Relaxed structures from a DFT study of these cases:
- Mo(CO)6 adsorbed on a full inhibitor layer of isopropanol (bound by iPrOH → C3H7O* + ½ H2; 3.9 per nm²) on bare Mo(110)
- Mo(CO)6 adsorbed on a full inhibitor layer of isopropanol (bound by iPrOH → C3H7O* + ½ H2; 3.9 per nm²), less one molecule per cell, on bare Mo(110)
- the reaction Mo(CO)6 → Mo(CO)5* + CO* at a full inhibitor layer of isopropanol (bound by iPrOH → C3H7O* + ½ H2; 3.9 per nm²), less one molecule per cell, on bare Mo(110)

They can include metastable forms and reference structures, such as a clean host or a free molecule. Learned potentials proposed many of the starting structures, and made any amorphous part.

A slab (C21H35Mo89O11), relaxed in r2SCAN+rVV10 with the first 44 atoms held:
156
Lattice="12.9631 0 0 -6.1003 11.8623 0 0 0 27.5" pbc="T T F"
Mo 6.482 0 6
Mo 9.15 0.539 6
Mo 11.819 1.078 6
Mo 1.525 1.618 6
Mo 4.194 2.157 6
Mo 6.863 2.696 6
Mo 9.532 3.235 6
Mo -0.762 3.774 6
Mo 1.906 4.314 6
Mo 4.575 4.853 6
Mo 7.244 5.392 6
Mo -3.05 5.931 6
Mo -0.381 6.47 6
Mo 2.288 7.01 6
Mo 4.957 7.549 6
Mo 7.625 8.088 6
Mo -2.669 8.627 6
Mo 0 9.166 6
Mo 2.669 9.706 6
Mo 5.338 10.245 6
Mo -4.957 10.784 6
Mo -2.288 11.323 6
Mo 0 0 8.223
Mo 2.669 0.539 8.223
Mo 5.338 1.078 8.223
Mo 8.007 1.618 8.223
Mo 10.676 2.157 8.223
Mo 0.381 2.696 8.223
Mo 3.05 3.235 8.223
Mo 5.719 3.774 8.223
Mo 8.388 4.314 8.223
Mo -1.906 4.853 8.223
Mo 0.763 5.392 8.223
Mo 3.431 5.931 8.223
Mo 6.1 6.47 8.223
Mo 8.769 7.01 8.223
Mo -1.525 7.549 8.223
Mo 1.144 8.088 8.223
Mo 3.813 8.627 8.223
Mo 6.482 9.166 8.223
Mo -3.813 9.706 8.223
Mo -1.144 10.245 8.223
Mo 1.525 10.784 8.223
Mo 4.194 11.323 8.223
Mo 9.153 0.553 10.443
Mo 1.513 1.618 10.432
Mo 6.866 2.692 10.441
Mo 9.535 3.219 10.445
Mo -0.395 6.469 10.43
Mo 4.937 7.552 10.422
Mo 7.616 8.056 10.445
Mo 11.814 1.066 10.473
Mo 4.187 2.128 10.453
Mo -0.766 3.775 10.465
Mo 1.906 4.31 10.47
Mo 4.569 4.851 10.47
Mo 7.247 5.386 10.466
Mo 9.905 5.92 10.466
Mo 2.271 6.985 10.459
Mo -2.671 8.636 10.453
Mo 0.003 9.153 10.477
Mo 2.664 9.716 10.466
Mo 5.337 10.247 10.464
Mo -4.966 10.785 10.465
Mo -2.293 11.322 10.468
Mo 0.366 11.841 10.498
Mo 0.094 0.023 12.631
Mo 2.653 0.522 12.632
Mo 5.382 1.135 12.617
Mo 7.989 1.627 12.587
Mo 0.341 2.604 12.572
Mo 2.963 3.228 12.609
Mo 5.675 3.692 12.56
Mo 8.305 4.307 12.614
Mo -1.863 4.858 12.57
Mo 3.497 5.971 12.625
Mo 8.803 7.03 12.629
Mo -1.586 7.491 12.593
Mo 1.042 8.101 12.611
Mo 3.783 8.528 12.556
Mo 6.408 9.128 12.597
Mo -3.824 9.604 12.555
Mo 1.637 10.838 12.635
Mo 10.633 2.172 12.68
Mo 0.728 5.431 12.663
Mo 6.063 6.486 12.656
Mo -1.218 10.173 12.74
Mo 4.169 11.285 12.66
O 2.356 4.816 14.037
O 7.687 5.872 14.046
O 5.867 10.682 14.043
O 4.254 0.009 14.055
O 0.597 9.704 14.101
O 10.587 2.394 14.952
H 5.207 8.48 15.369
H 1.852 8.751 15.387
C 4.17 0.028 15.505
H 1.25 2.919 15.498
C 2.441 4.727 15.484
C 7.731 5.809 15.5
C 1.003 9.442 15.477
H 7.144 10.049 15.496
H -3.185 10.131 15.526
C 6.118 10.436 15.452
H 2.308 11.154 15.549
H 3.324 1.988 15.632
H 6.038 4.474 15.61
H 3.254 6.717 15.643
H -3.743 7.364 15.65
H -4.064 11.672 15.6
H 5.097 1.97 15.652
H 3.395 4.225 15.687
H 8.448 5.011 15.734
H 5.629 6.197 15.676
H -0.445 7.858 15.661
H -0.231 0.647 15.754
H 0.338 4.41 15.802
H 7.544 7.928 15.768
H -1.042 11.363 15.849
H 1.501 6.607 15.879
H 4.121 9.779 15.892
C -3.17 11.143 15.946
C 4.2 1.453 16.004
C 1.285 3.895 15.996
C 6.353 5.444 16.005
C 8.23 7.127 16.05
C 5.142 9.397 15.964
C 10.47 2.541 16.091
C 2.454 6.114 16.081
H 11.081 0.196 16.224
C -0.123 8.746 16.213
C 1.512 10.701 16.152
C 6.019 11.73 16.217
H -0.99 9.396 16.337
H 0.736 11.456 16.286
H 5.354 9.159 17.009
H -3.198 11.073 17.037
H 4.187 1.468 17.097
H 1.393 3.735 17.07
H 6.341 5.399 17.096
H 8.292 7.08 17.139
H 1.917 10.444 17.134
H 2.6 6.056 17.162
H 0.214 8.435 17.205
H 6.346 11.583 17.25
O -2.045 5.956 17.516
O 7.024 2.859 17.664
C -2.349 4.873 17.71
C 8.158 2.956 17.776
Mo 10.187 2.891 18.098
C 9.896 0.915 18.544
C -0.811 2.525 18.544
O 3.658 11.679 18.831
O 0.255 2.245 18.851
C 9.847 3.384 20.055
O 9.641 3.686 21.14

A slab (C21H35Mo89O11), relaxed in r2SCAN+rVV10 with the first 44 atoms held:
156
Lattice="12.9631 0 0 -6.1003 11.8623 0 0 0 27.5" pbc="T T F"
Mo 6.482 0 6
Mo 9.15 0.539 6
Mo 11.819 1.078 6
Mo 1.525 1.618 6
Mo 4.194 2.157 6
Mo 6.863 2.696 6
Mo 9.532 3.235 6
Mo -0.762 3.774 6
Mo 1.906 4.314 6
Mo 4.575 4.853 6
Mo 7.244 5.392 6
Mo -3.05 5.931 6
Mo -0.381 6.47 6
Mo 2.288 7.01 6
Mo 4.957 7.549 6
Mo 7.625 8.088 6
Mo -2.669 8.627 6
Mo 0 9.166 6
Mo 2.669 9.706 6
Mo 5.338 10.245 6
Mo -4.957 10.784 6
Mo -2.288 11.323 6
Mo 0 0 8.223
Mo 2.669 0.539 8.223
Mo 5.338 1.078 8.223
Mo 8.007 1.618 8.223
Mo 10.676 2.157 8.223
Mo 0.381 2.696 8.223
Mo 3.05 3.235 8.223
Mo 5.719 3.774 8.223
Mo 8.388 4.314 8.223
Mo -1.906 4.853 8.223
Mo 0.763 5.392 8.223
Mo 3.431 5.931 8.223
Mo 6.1 6.47 8.223
Mo 8.769 7.01 8.223
Mo -1.525 7.549 8.223
Mo 1.144 8.088 8.223
Mo 3.813 8.627 8.223
Mo 6.482 9.166 8.223
Mo -3.813 9.706 8.223
Mo -1.144 10.245 8.223
Mo 1.525 10.784 8.223
Mo 4.194 11.323 8.223
Mo 9.138 0.545 10.428
Mo 1.514 1.619 10.429
Mo 6.869 2.695 10.445
Mo 9.534 3.22 10.449
Mo -0.395 6.467 10.431
Mo 4.94 7.553 10.43
Mo 7.616 8.061 10.45
Mo -2.671 8.635 10.449
Mo 11.812 1.068 10.465
Mo 4.19 2.129 10.453
Mo -0.758 3.785 10.462
Mo 1.908 4.309 10.474
Mo 4.573 4.851 10.471
Mo 7.243 5.387 10.467
Mo 9.905 5.918 10.462
Mo 2.273 6.983 10.459
Mo 0.002 9.153 10.473
Mo 2.665 9.714 10.469
Mo 5.337 10.247 10.465
Mo -4.964 10.782 10.466
Mo -2.296 11.321 10.469
Mo 0.366 11.842 10.501
Mo 0.084 0.038 12.627
Mo 2.651 0.526 12.63
Mo 5.385 1.136 12.615
Mo 8.003 1.626 12.605
Mo 10.653 2.161 12.577
Mo 0.323 2.602 12.593
Mo 2.968 3.225 12.607
Mo 5.68 3.692 12.568
Mo 8.318 4.294 12.638
Mo -1.865 4.833 12.588
Mo 3.499 5.97 12.632
Mo 8.801 7.032 12.615
Mo -1.586 7.485 12.583
Mo 1.044 8.092 12.608
Mo 3.789 8.53 12.557
Mo 6.412 9.143 12.629
Mo -3.829 9.603 12.565
Mo 1.634 10.833 12.628
Mo 0.735 5.429 12.665
Mo 6.072 6.472 12.655
Mo -1.226 10.168 12.737
Mo 4.17 11.299 12.654
O 2.364 4.806 14.041
O 5.827 10.744 14.045
O 4.255 0.003 14.052
O 7.711 5.915 14.053
O 0.59 9.684 14.091
H 1.834 8.726 15.389
C 4.148 0.026 15.498
H 3.449 2.044 15.541
H 1.338 2.865 15.49
C 2.474 4.704 15.488
C 7.759 6.088 15.496
C 0.982 9.415 15.468
H -3.32 10.213 15.5
C 5.923 10.693 15.495
H 2.272 11.134 15.533
H -3.05 6.126 15.567
H 5.452 8.587 15.556
H -4.099 11.806 15.585
H 12.205 0.973 15.681
H 5.203 1.901 15.72
H 3.447 4.23 15.669
H 5.632 5.781 15.696
H 3.251 6.707 15.665
H 7.678 7.171 15.658
H -0.449 7.818 15.65
H 4.052 9.655 15.723
H 6.983 10.515 15.708
H 10.549 0.371 15.802
H 0.385 4.317 15.833
H 9.206 4.52 15.79
H 6.606 4.313 15.879
H 1.499 6.563 15.906
C -3.24 11.219 15.927
H -1.105 11.31 15.864
C 4.244 1.449 15.993
C 1.35 3.832 16.005
C 9.083 5.582 16.025
C 5.102 9.524 15.999
C 11.589 0.16 16.073
C 6.566 5.384 16.105
C 2.462 6.086 16.099
C 1.475 10.684 16.133
C -0.149 8.719 16.195
H 0.686 11.429 16.233
O 8.269 2.033 16.314
H -1.027 9.36 16.291
H -3.273 11.14 17.017
H 4.121 1.471 17.077
H 1.474 3.654 17.076
H 9.127 5.717 17.108
H 5.175 9.452 17.087
H 1.867 10.453 17.128
H 11.674 0.141 17.162
H 6.564 5.524 17.188
H 2.614 6.016 17.178
H 0.174 8.43 17.198
C 7.811 2.078 17.357
O 4.537 3.894 18.401
C 5.444 3.265 18.698
O -0.727 11.338 18.783
C 5.984 0.427 18.956
Mo 7.064 2.142 19.277
C 8.117 3.876 19.601
O 8.692 4.847 19.78
C 8.68 1.015 19.855
O 9.582 0.388 20.17
C 6.395 2.19 21.215
O 6.027 2.214 22.296

A slab (C21H35Mo89O11), relaxed in r2SCAN+rVV10 with the first 44 atoms held:
156
Lattice="12.9631 0 0 -6.1003 11.8623 0 0 0 27.5" pbc="T T F"
Mo 6.482 0 6
Mo 9.15 0.539 6
Mo 11.819 1.078 6
Mo 1.525 1.618 6
Mo 4.194 2.157 6
Mo 6.863 2.696 6
Mo 9.532 3.235 6
Mo -0.762 3.774 6
Mo 1.906 4.314 6
Mo 4.575 4.853 6
Mo 7.244 5.392 6
Mo -3.05 5.931 6
Mo -0.381 6.47 6
Mo 2.288 7.01 6
Mo 4.957 7.549 6
Mo 7.625 8.088 6
Mo -2.669 8.627 6
Mo 0 9.166 6
Mo 2.669 9.706 6
Mo 5.338 10.245 6
Mo -4.957 10.784 6
Mo -2.288 11.323 6
Mo 0 0 8.223
Mo 2.669 0.539 8.223
Mo 5.338 1.078 8.223
Mo 8.007 1.618 8.223
Mo 10.676 2.157 8.223
Mo 0.381 2.696 8.223
Mo 3.05 3.235 8.223
Mo 5.719 3.774 8.223
Mo 8.388 4.314 8.223
Mo -1.906 4.853 8.223
Mo 0.763 5.392 8.223
Mo 3.431 5.931 8.223
Mo 6.1 6.47 8.223
Mo 8.769 7.01 8.223
Mo -1.525 7.549 8.223
Mo 1.144 8.088 8.223
Mo 3.813 8.627 8.223
Mo 6.482 9.166 8.223
Mo -3.813 9.706 8.223
Mo -1.144 10.245 8.223
Mo 1.525 10.784 8.223
Mo 4.194 11.323 8.223
Mo 9.155 0.537 10.447
Mo 1.528 1.606 10.412
Mo 6.848 2.748 10.416
Mo -0.743 3.733 10.423
Mo 4.546 4.852 10.419
Mo 2.25 6.972 10.43
Mo 7.607 8.104 10.424
Mo 5.356 10.233 10.42
Mo -2.274 11.332 10.44
Mo 11.818 1.032 10.456
Mo 4.212 2.146 10.456
Mo 9.533 3.231 10.513
Mo 1.908 4.298 10.459
Mo 7.233 5.43 10.47
Mo -3.028 5.935 10.451
Mo -0.403 6.435 10.466
Mo 4.937 7.564 10.455
Mo -2.662 8.614 10.481
Mo -0.004 9.143 10.483
Mo 2.666 9.717 10.502
Mo -4.95 10.778 10.459
Mo 0.403 11.858 10.535
Mo 3.72 8.493 12.535
Mo -3.763 9.769 12.515
Mo 0.153 0.017 12.622
Mo 2.696 0.534 12.647
Mo 5.358 1.081 12.587
Mo 10.747 2.045 12.65
Mo 0.368 2.573 12.569
Mo 2.999 3.227 12.578
Mo 8.473 4.516 12.627
Mo 0.755 5.329 12.633
Mo 3.418 5.973 12.606
Mo 5.953 6.441 12.582
Mo 1.029 8.121 12.62
Mo 7.852 1.781 12.681
Mo 5.721 3.816 12.665
Mo -1.715 4.683 12.685
Mo 8.504 7.243 12.712
Mo -1.69 7.498 12.659
Mo -1.151 10.184 12.748
Mo 1.646 10.805 12.723
Mo 4.366 11.141 12.694
Mo 6.383 9.191 12.78
C 9.906 5.885 13.643
C 9.35 0.923 13.864
O 2.433 4.758 14.046
O 5.978 10.829 14.142
O -1.819 11.841 14.066
C 7.236 3.199 14.177
O 6.933 7.505 14.152
O 0.523 9.609 14.154
O 3.026 11.5 14.269
O -2.985 6.984 14.377
O 6.164 3.692 14.712
Mo 9.269 2.897 14.945
H 2.421 2.499 15.332
H 7.726 6.065 15.324
H -0.522 7.384 15.342
H 5.253 5.936 15.396
H 1.683 8.459 15.362
H 0.243 0.94 15.528
C 11.056 3.546 15.548
H 3.846 4.519 15.497
C 2.755 4.61 15.466
C 7.129 6.959 15.511
C 0.803 9.095 15.513
C -1.723 11.742 15.521
H -3.535 10.594 15.624
C 6.159 10.865 15.593
H 6.084 1.183 15.668
H 4.76 9.235 15.701
H 7.095 10.324 15.749
H -1.099 10.867 15.688
H 4.532 2.013 15.81
H 2.781 6.729 15.798
H -4.264 8.405 15.82
H 2.338 0.461 15.927
H 11.483 0.983 15.914
C 2.129 3.335 15.975
H 1.043 3.408 15.981
C -0.358 8.251 15.988
H -1.286 8.828 16.02
H 1.771 10.962 15.998
C 12.407 0.426 16.069
C 5.071 1.102 16.069
O -0.995 4.056 16.059
H 1.215 5.944 16.123
C 5.808 6.547 16.108
C -3.094 11.478 16.093
C 2.299 5.84 16.208
C 5.002 10.147 16.253
H 4.119 10.78 16.275
C 8.726 4.181 16.374
H 5.205 7.408 16.393
C 7.907 7.915 16.386
C 9.01 1.673 16.461
C 1.183 10.192 16.487
H 7.256 8.66 16.841
H 2.475 3.126 16.99
H 5.999 5.942 16.997
H -0.15 7.887 16.997
H 0.321 10.652 16.969
H 12.643 0.429 17.137
H 5.142 1.036 17.158
H 8.378 7.344 17.188
H -3.02 11.298 17.169
O 8.451 4.785 17.317
H 2.56 5.757 17.266
H 1.799 9.756 17.277
H 5.263 9.875 17.278
O 8.889 0.961 17.365
